Relaxed point defects in AgAlSnSe4 (I-4)

Each is one defect in a periodic cell, named by the atoms that it adds and removes. Nearby atoms may have rearranged, and its site needn't be the most stable one. Unless it was free, the lattice is the bulk crystal's, which may come from another functional.

Be in place of one Al atom (Ag8Al7BeSe32Sn8, charge -1), relaxed in r2SCAN:
56
Lattice="-11.8517 0 0 0 -11.8517 0 -5.9258 -5.9258 10.8891" pbc="T T T"
Al -8.893 -8.884 0.001
Al -2.958 -8.883 0.004
Al -8.896 -2.968 0.007
Al -2.959 -2.971 0.002
Se -10.177 -10.333 1.414
Se -4.252 -10.336 1.421
Se -7.569 -7.453 1.409
Se -1.623 -7.485 1.415
Se -10.221 -4.373 1.425
Se -4.273 -4.402 1.421
Se -7.588 -1.52 1.412
Se -1.667 -1.524 1.406
Sn -5.92 -8.899 2.728
Sn -5.932 -2.957 2.73
Sn -11.871 -8.962 2.785
Sn -11.834 -2.898 2.785
Se -4.492 -13.154 4.041
Se -10.42 -7.226 4.014
Se -4.486 -7.237 4.045
Se -13.289 -4.616 4.027
Se -10.512 -13.07 4.13
Se -13.199 -10.623 4.145
Se -7.365 -10.534 4.056
Se -7.373 -4.605 4.056
Ag -8.94 -14.743 5.394
Ag -14.783 -8.943 5.395
Al -11.852 -5.928 5.431
Al -5.926 -5.926 5.448
Ag -14.767 -14.771 5.463
Be -11.853 -11.857 5.452
Al -5.926 -11.852 5.463
Ag -8.96 -8.912 5.471
Se -10.621 -10.504 6.745
Se -13.081 -13.204 6.752
Se -13.158 -7.368 6.847
Se -7.236 -7.374 6.848
Se -10.538 -4.489 6.837
Se -4.607 -4.483 6.841
Se -7.233 -13.29 6.869
Se -4.615 -10.416 6.866
Sn -14.746 -11.872 8.103
Sn -8.96 -11.832 8.103
Sn -14.805 -5.923 8.161
Sn -8.897 -5.933 8.159
Se -13.373 -16.1 9.466
Se -7.459 -16.12 9.468
Se -16.22 -13.477 9.474
Se -10.328 -13.517 9.482
Se -13.383 -10.175 9.475
Se -7.487 -10.216 9.465
Se -16.25 -7.57 9.482
Se -10.333 -7.59 9.48
Ag -11.858 -17.766 10.875
Ag -5.936 -17.766 10.888
Ag -11.856 -11.841 10.859
Ag -5.933 -11.844 10.873

Be in place of one Al atom (Ag8Al7BeSe32Sn8, charge +1), loosely relaxed in r2SCAN:
56
Lattice="-11.8517 0 0 0 -11.8517 0 -5.9258 -5.9258 10.8891" pbc="T T T"
Al -2.974 -8.945 0.088
Ag -5.932 -5.914 0.094
Al -8.885 -2.906 0.106
Se -1.696 -1.539 1.337
Se -10.152 -10.321 1.351
Se -1.62 -7.437 1.353
Se -10.227 -4.429 1.379
Se -4.266 -10.382 1.506
Se -7.586 -7.453 1.469
Se -4.246 -4.411 1.471
Se -7.552 -1.469 1.491
Sn -11.851 -8.925 2.657
Sn -11.867 -2.943 2.659
Sn -5.928 -8.907 2.772
Sn -5.915 -2.958 2.767
Se -10.443 -13.108 3.897
Se -13.27 -10.585 3.937
Se -10.472 -7.232 4.006
Se -13.254 -4.615 4.026
Se -4.475 -13.129 4.104
Se -7.387 -10.57 4.112
Se -4.492 -7.23 4.071
Se -7.356 -4.62 4.08
Be -11.85 -11.858 4.934
Ag -8.614 -8.528 5.168
Ag -3.262 -3.308 5.179
Ag -8.979 -14.751 5.339
Ag -14.741 -8.927 5.366
Al -5.931 -11.859 5.545
Al -11.857 -5.931 5.467
Al -5.923 -5.931 5.504
Se -10.526 -4.484 6.822
Se -7.273 -13.355 6.874
Se -12.614 -12.764 6.916
Se -11.068 -10.939 6.892
Se -4.578 -10.364 6.866
Se -13.163 -7.377 6.851
Se -7.181 -7.379 6.965
Se -4.665 -4.49 6.971
Sn -8.979 -12.039 8.236
Sn -14.724 -11.667 8.239
Sn -14.782 -5.933 8.201
Sn -8.923 -5.931 8.184
Se -13.315 -16.083 9.435
Se -16.118 -13.456 9.394
Se -7.582 -10.237 9.374
Se -10.391 -7.618 9.433
Se -7.496 -16.124 9.502
Se -16.223 -7.572 9.528
Se -10.416 -13.613 9.611
Se -13.301 -10.077 9.609
Ag -5.933 -11.841 10.735
Ag -11.84 -17.764 10.879
Ag -5.942 -17.763 10.871
Al -14.75 -14.798 10.872
Al -8.951 -8.911 10.863

Be in place of one Al atom (Ag8Al7BeSe32Sn8, atomic moments summing to 0.7 μB), loosely relaxed in r2SCAN:
56
Lattice="-11.8517 0 0 0 -11.8517 0 -5.9258 -5.9258 10.8891" pbc="T T T"
Al -2.969 -8.884 0.002
Al -8.896 -2.958 0.007
Se -10.179 -10.344 1.41
Se -4.25 -10.338 1.432
Se -7.573 -7.451 1.403
Se -1.635 -7.47 1.406
Se -10.219 -4.375 1.422
Se -4.263 -4.404 1.421
Se -7.588 -1.505 1.413
Se -1.679 -1.498 1.396
Sn -5.932 -8.899 2.724
Sn -5.932 -2.955 2.719
Sn -11.87 -8.95 2.753
Sn -11.844 -2.886 2.752
Se -4.492 -13.151 4.048
Se -10.427 -7.237 4.023
Se -13.296 -4.592 4.022
Se -7.38 -4.599 4.048
Se -10.522 -13.069 4.128
Se -7.377 -10.545 4.055
Se -4.5 -7.234 4.051
Se -13.195 -10.607 4.152
Ag -8.933 -14.735 5.385
Ag -2.934 -8.927 5.379
Al -11.86 -5.917 5.419
Ag -14.768 -14.768 5.466
Be -11.859 -11.856 5.454
Al -5.932 -11.854 5.464
Ag -8.952 -8.916 5.464
Al -5.941 -5.918 5.45
Se -13.078 -13.199 6.748
Se -10.625 -10.497 6.737
Se -4.603 -10.412 6.844
Se -13.152 -7.374 6.826
Se -7.247 -7.371 6.844
Se -10.558 -4.471 6.823
Se -4.615 -4.476 6.835
Se -7.237 -13.292 6.869
Sn -14.746 -11.861 8.115
Sn -8.96 -11.831 8.108
Sn -14.814 -5.926 8.149
Sn -8.916 -5.925 8.147
Se -13.381 -16.112 9.463
Se -7.475 -16.118 9.459
Se -16.223 -13.471 9.47
Se -10.341 -13.508 9.481
Se -13.375 -10.166 9.475
Se -7.491 -10.208 9.458
Se -16.255 -7.572 9.473
Se -10.35 -7.586 9.467
Ag -11.847 -17.756 10.876
Ag -5.937 -17.758 10.866
Al -14.823 -14.813 10.885
Ag -11.856 -11.829 10.868
Ag -5.936 -11.833 10.865
Al -8.894 -8.885 10.884

Be in place of one Al atom (Ag8Al7BeSe32Sn8, charge +2, atomic moments summing to 0.7 μB), relaxed in r2SCAN:
56
Lattice="-11.8517 0 0 0 -11.8517 0 -5.9258 -5.9258 10.8891" pbc="T T T"
Ag -5.926 -11.847 0.013
Al -2.992 -8.935 0.091
Ag -5.927 -5.925 0.073
Al -8.869 -2.915 0.144
Se -10.151 -10.32 1.303
Se -1.628 -7.425 1.337
Se -1.683 -1.564 1.283
Se -10.216 -4.454 1.387
Se -4.273 -10.379 1.509
Se -7.598 -7.441 1.47
Se -4.256 -4.404 1.464
Se -7.56 -1.459 1.527
Sn -11.873 -8.932 2.629
Sn -11.867 -2.972 2.645
Sn -5.925 -8.891 2.768
Sn -5.901 -2.937 2.782
Se -10.463 -13.132 3.922
Se -13.286 -10.593 3.912
Se -10.479 -7.257 3.983
Se -13.283 -4.618 4.009
Se -4.445 -13.117 4.105
Se -7.387 -10.553 4.104
Se -4.483 -7.211 4.07
Se -7.336 -4.627 4.097
Be -11.872 -11.857 4.937
Ag -8.615 -8.514 5.169
Ag -3.269 -3.307 5.201
Ag -14.744 -8.926 5.349
Ag -8.961 -2.923 5.324
Al -11.877 -5.952 5.425
Al -5.916 -11.834 5.527
Al -5.907 -5.942 5.534
Se -7.272 -13.355 6.832
Se -13.173 -7.375 6.848
Se -10.517 -4.507 6.77
Se -12.632 -12.758 6.915
Se -11.084 -10.934 6.88
Se -4.589 -10.336 6.871
Se -7.17 -7.403 6.977
Se -4.668 -4.484 6.998
Sn -8.994 -12.044 8.204
Sn -14.731 -11.65 8.233
Sn -8.923 -5.955 8.17
Sn -14.764 -5.91 8.212
Se -13.279 -16.072 9.429
Se -16.12 -13.449 9.375
Se -7.592 -10.26 9.354
Se -10.417 -7.612 9.421
Se -7.507 -16.141 9.524
Se -10.425 -13.625 9.585
Se -13.299 -10.068 9.618
Se -16.202 -7.57 9.557
Ag -5.927 -11.84 10.725
Al -14.731 -14.776 10.842
Al -8.973 -8.93 10.821
Ag -5.933 -5.922 10.862
